Relaxed structures: P63/mmc BaAgP(10-12) on I-42d CdSnAs2(110)

2 cells of BaAgP(10-12) on 2 of CdSnAs2(110), with [1-210] along [1-10]; the film is strained by +1.7% and −3.5% in the plane and +0.8% along its normal. The learned potential PET-MAD placed the film on the substrate, for up to three pairs of terminations. DFT then relaxed up to 6 Å on each side of the interface, with the rest of the substrate held and the rest of the film rigid, and the same atoms of each slab alone.

The interface (32 Ag, 44 As, 32 Ba, 22 Cd, 32 P and 22 Sn atoms), relaxed in r2SCAN+rVV10:
184
Lattice="5.0674 7.0182 0 -9.7201 7.0182 0 0 0 60.48" pbc="T T F"
As -4.935 6.305 7.467
As 2.459 6.305 7.467
As -0.15 2.714 7.736
As -2.477 9.732 7.736
Cd -5.174 3.846 8.323
Cd 2.219 3.846 8.323
Sn -2.75 7.201 8.326
Sn 4.644 7.2 8.326
Cd -5.932 6.981 9.856
Cd 1.462 6.981 9.856
Sn -1.194 3.55 9.985
As -8.466 6.177 10.017
As -1.072 6.177 10.017
Sn -3.52 10.568 9.985
As -5.974 9.634 10.058
As 1.42 9.633 10.058
Cd -0.014 0.013 12.204
As 0.027 2.658 12.155
Sn 2.511 3.5 12.185
As -4.835 6.132 12.157
As 2.559 6.132 12.157
Cd -2.34 7.031 12.204
As -2.299 9.677 12.155
Sn 0.185 10.518 12.185
Cd -1.163 3.509 14.335
Sn -6.023 7.018 14.335
Sn 1.371 7.018 14.335
As -5.983 9.634 14.315
As 1.411 9.634 14.315
Cd -3.489 10.527 14.335
As -8.494 6.157 14.354
As -1.1 6.157 14.354
Sn 0 0 16.499
As 0.041 2.616 16.518
Cd -4.86 3.509 16.499
Cd 2.534 3.509 16.499
As -4.797 6.157 16.48
As 2.597 6.157 16.48
Sn -2.326 7.018 16.499
As -2.286 9.634 16.518
As -1.123 6.125 18.644
As -3.449 13.143 18.644
As -3.634 2.648 18.683
Sn -1.163 3.509 18.663
Cd -6.023 7.018 18.663
Cd 1.371 7.018 18.663
As -5.96 9.666 18.683
Sn -3.489 10.527 18.663
Cd 0 0 20.827
As 0.063 2.648 20.808
Sn -4.86 3.509 20.827
Sn 2.534 3.509 20.827
As -4.82 6.125 20.847
As 2.574 6.125 20.847
Cd -2.326 7.018 20.827
As -2.263 9.666 20.808
Cd -1.163 3.509 22.991
As -8.494 6.157 23.011
As -1.1 6.157 23.011
Sn -6.023 7.018 22.991
Sn 1.371 7.018 22.991
As -5.983 9.634 22.972
As 1.411 9.634 22.972
Cd -3.489 10.527 22.991
Cd -4.901 3.574 25.116
As 2.619 6.075 25.096
As -4.791 6.204 25.141
As 0.025 2.598 25.178
Sn -2.304 7.037 25.155
As -2.306 9.662 25.157
Cd -7.195 10.448 25.18
Sn -4.655 14.023 25.17
As 1.471 9.552 27.172
Sn -1.167 3.496 27.334
As -1.063 6.108 27.271
Cd 1.497 6.928 27.31
Cd -6.017 7.007 27.331
Sn -3.581 10.564 27.261
As -3.481 13.189 27.372
As -6.046 9.676 27.454
Cd -2.843 6.863 29.024
As -2.444 9.454 29.328
Sn 0.087 10.23 29.273
Sn 2.489 3.812 29.54
As -5.161 5.761 29.511
Cd -0.045 0.077 29.567
As -0.027 2.862 29.607
As 2.384 6.418 29.699
Ag -3.347 5.469 31.587
Ag -0.701 8.888 31.616
P -6.532 10.346 31.927
Ba -2.213 1.867 32.039
P -9.011 6.828 32.032
Ba 0.259 5.403 32.081
Ba -3.313 10.81 32.106
Ba -5.902 7.272 32.163
Ag 3.615 5.704 32.628
Ag 1.075 2.183 32.679
P -2.249 7.355 32.81
P -4.792 3.813 32.865
P -0.257 3.172 34.612
Ag -6.351 4.909 34.622
P 2.271 6.674 34.595
Ag -3.809 8.43 34.584
Ba -2.971 5.16 35.086
Ba -9.173 6.922 35.144
Ba -0.452 8.653 35.123
Ba -6.608 10.446 35.114
Ag -2.21 1.908 35.555
Ag 0.334 5.417 35.57
P -5.752 7.154 35.616
P -3.232 10.668 35.616
P -3.544 2.875 37.554
P -1.01 6.385 37.554
Ag -7.144 8.144 37.566
Ag -4.611 11.653 37.566
Ba -0.207 3.134 38.057
Ba -6.334 4.889 38.057
Ba 2.327 6.643 38.057
Ba -3.8 8.398 38.057
Ag -2.99 5.146 38.549
Ag -0.456 8.655 38.549
P -9.124 6.905 38.559
P -6.59 10.414 38.559
Ag -0.801 0.895 40.511
Ag 1.732 4.404 40.511
P -4.387 6.154 40.499
P -1.854 9.663 40.499
Ba -3.584 2.903 41.002
Ba -1.05 6.412 41.002
Ba -7.177 8.167 41.002
Ba -4.643 11.676 41.002
P -0.248 3.165 41.503
Ag -6.367 4.915 41.494
P 2.286 6.674 41.503
Ag -3.833 8.424 41.494
P -7.765 5.923 43.444
P -5.231 9.432 43.444
Ag -1.645 4.173 43.456
Ag 0.889 7.682 43.456
Ba -0.834 0.918 43.946
Ba 1.699 4.427 43.946
Ba -4.428 6.181 43.947
Ba -1.894 9.69 43.947
P -3.625 2.934 44.448
P -1.091 6.443 44.448
Ag -7.211 8.193 44.439
Ag -4.677 11.702 44.439
P 1.112 2.183 46.389
Ag -5.022 3.942 46.401
P 3.646 5.692 46.389
Ag -2.488 7.452 46.401
Ba -1.678 4.196 46.891
Ba -7.805 5.95 46.891
Ba 0.856 7.705 46.891
Ba -5.271 9.459 46.891
Ag -0.868 0.944 47.384
Ag 1.666 4.453 47.384
P -4.468 6.213 47.393
P -1.935 9.722 47.393
P -2.283 1.966 49.346
P 0.251 5.475 49.346
Ag -5.814 7.184 49.341
Ag -3.28 10.693 49.341
Ba 1.095 2.194 49.818
Ba -5.001 3.925 49.774
Ba 3.628 5.703 49.818
Ba -2.468 7.434 49.774
Ag -1.637 4.167 50.42
P -7.733 5.901 50.404
Ag 0.897 7.676 50.42
P -5.2 9.411 50.404
P -3.146 5.261 52.308
Ag -9.25 6.999 52.332
P -0.612 8.77 52.308
Ag -6.716 10.508 52.332
Ba -6.002 7.321 52.704
Ba -3.468 10.83 52.704
Ba -2.163 1.874 53
P 0.954 2.3 53.02
Ag -4.915 3.867 53.029
Ba 0.371 5.383 53
P 3.488 5.809 53.02
Ag -2.381 7.376 53.029

The strained slab of P63/mmc BaAgP(10-12) alone (32 Ag, 32 Ba and 32 P atoms), relaxed in r2SCAN+rVV10:
96
Lattice="5.0674 7.0182 0 -9.7201 7.0182 0 0 0 34.56" pbc="T T F"
Ag -3.228 5.342 6.655
P -9.026 6.857 6.748
Ba -5.941 7.3 6.743
Ag -0.694 8.851 6.655
P -6.492 10.366 6.749
Ba -3.407 10.809 6.743
Ba -2.081 1.842 7.073
Ba 0.453 5.351 7.073
Ag 1.173 2.162 7.465
P -4.862 3.852 7.463
Ag 3.707 5.671 7.465
P -2.328 7.361 7.463
Ag -6.406 4.966 9.312
Ag -3.873 8.475 9.312
P -0.317 3.238 9.37
P 2.217 6.747 9.37
Ba -9.146 6.943 9.931
Ba -6.612 10.453 9.931
Ba -3.052 5.213 9.971
Ba -0.518 8.722 9.971
Ag -2.24 1.956 10.414
Ag 0.294 5.466 10.414
P -5.759 7.167 10.399
P -3.225 10.677 10.399
P -3.584 2.928 12.363
P -1.05 6.437 12.363
Ag -7.184 8.197 12.375
Ag -4.651 11.706 12.375
Ba -0.247 3.186 12.865
Ba -6.374 4.941 12.865
Ba 2.287 6.695 12.865
Ba -3.84 8.45 12.865
Ag -3.03 5.198 13.357
P -9.164 6.958 13.367
Ag -0.496 8.707 13.357
P -6.63 10.467 13.367
Ag -0.841 0.948 15.32
Ag 1.692 4.457 15.32
P -4.427 6.206 15.308
P -1.894 9.715 15.308
Ba -3.624 2.955 15.81
Ba -1.09 6.465 15.81
Ba -7.217 8.22 15.81
Ba -4.683 11.729 15.81
P -0.288 3.218 16.312
Ag -6.407 4.968 16.302
P 2.246 6.727 16.312
Ag -3.873 8.477 16.302
Ag -1.685 4.226 18.265
P -7.805 5.976 18.253
Ag 0.849 7.735 18.265
P -5.271 9.485 18.253
Ba -0.874 0.971 18.755
Ba 1.659 4.48 18.755
Ba -4.468 6.234 18.755
Ba -1.934 9.743 18.755
Ag -7.251 8.246 19.247
Ag -4.717 11.755 19.247
P -3.665 2.987 19.257
P -1.131 6.496 19.257
P 1.072 2.236 21.197
Ag -5.062 3.995 21.209
P 3.606 5.745 21.197
Ag -2.528 7.504 21.209
Ba -1.718 4.249 21.7
Ba -7.845 6.003 21.7
Ba 0.816 7.758 21.7
Ba -5.311 9.512 21.7
Ag -0.908 0.997 22.192
Ag 1.626 4.506 22.192
P -4.508 6.265 22.201
P -1.975 9.774 22.201
Ag -5.854 7.236 24.15
Ag -3.32 10.745 24.15
P -2.323 2.019 24.154
P 0.211 5.528 24.154
Ba 1.054 2.247 24.627
Ba -5.041 3.978 24.583
Ba 3.588 5.756 24.627
Ba -2.508 7.487 24.583
Ag -1.677 4.22 25.229
P -7.773 5.954 25.212
Ag 0.857 7.729 25.229
P -5.24 9.463 25.212
P -3.186 5.313 27.116
Ag -9.29 7.051 27.14
P -0.652 8.822 27.116
Ag -6.756 10.56 27.14
Ba -6.042 7.373 27.513
Ba -3.508 10.882 27.513
Ba -2.203 1.927 27.808
P 0.914 2.352 27.828
Ag -4.955 3.919 27.837
Ba 0.331 5.436 27.808
P 3.448 5.861 27.828
Ag -2.421 7.429 27.837
